Relaxed point defects in ZnAl2Te4 (I-42m)

Each is one defect in a periodic cell, named by the atoms that it adds and removes. Nearby atoms may have rearranged, and its site needn't be the most stable one. Unless it was free, the lattice is the bulk crystal's, which may come from another functional.

One Al vacancy (Al17Te36Zn9, net moment 1 μB), relaxed in r2SCAN+rVV10:
62
Lattice="0 0 -12.1166 8.8702 -8.8702 -6.0583 -17.7404 0 12.1166" pbc="T T T"
Zn -0.027 -0.043 -11.997
Te 4.542 -7.477 -10.809
Te -1.59 -1.772 -10.759
Te -1.59 -7.481 -10.685
Te 1.609 -4.379 -10.718
Al 3.093 -5.927 -9.174
Al -2.9 -0.133 -9.179
Al 0.018 -8.826 -9.083
Al -3.024 -5.919 -9.105
Al 0.009 -3.063 -9.083
Te -4.622 -7.276 -7.491
Te 1.494 -7.255 -7.547
Te -1.421 -4.599 -7.486
Te -4.496 -1.393 -7.5
Te 1.409 -1.576 -7.41
Zn -3.018 -8.81 -6.059
Zn 3.034 -8.832 -6.082
Zn 3.048 -3.082 -6.026
Zn -3.004 -3.036 -6.047
Te -1.371 -1.451 -4.665
Te -1.406 -7.267 -4.65
Te 4.624 -7.29 -4.625
Te -4.625 -4.573 -4.608
Te 1.432 -4.578 -4.582
Te -7.27 -1.301 -4.646
Te -10.235 -4.43 -4.391
Te -7.982 -7.325 -3.91
Al 0.006 -8.845 -3.071
Al -11.801 -2.876 -3.07
Al 3.021 -5.953 -3.002
Al -3.001 -5.929 -3.035
Al 0.026 -2.975 -3.013
Al -5.968 -2.927 -3.003
Al -2.869 -0.001 -3.048
Te -9.937 -7.671 -1.757
Te -7.618 -4.222 -1.495
Te -4.301 -1.547 -1.474
Te -4.414 -7.451 -1.404
Te 1.589 -7.512 -1.433
Te -13.305 -4.355 -1.446
Te -1.573 -4.373 -1.449
Te -10.285 -1.481 -1.407
Zn -11.596 -5.875 -0.165
Zn -6.055 -5.794 -0.128
Zn 0.004 -5.941 -0.013
Te -7.532 -7.439 1.399
Te -4.41 -4.353 1.408
Te -10.19 -4.286 1.405
Te -13.483 -1.498 1.439
Te -7.447 -1.528 1.384
Al -5.973 -8.846 2.994
Al -8.859 -5.878 3.047
Al -11.839 -2.91 2.982
Al -5.934 -2.949 3.025
Al -14.891 -0.029 3.149
Te -13.095 -4.564 4.602
Te -10.463 -1.328 4.577
Te -10.385 -7.311 4.66
Te -7.347 -4.458 4.666
Zn -8.948 -2.872 6.105
Te -13.251 -1.354 7.469
Te -16.162 -1.546 10.717
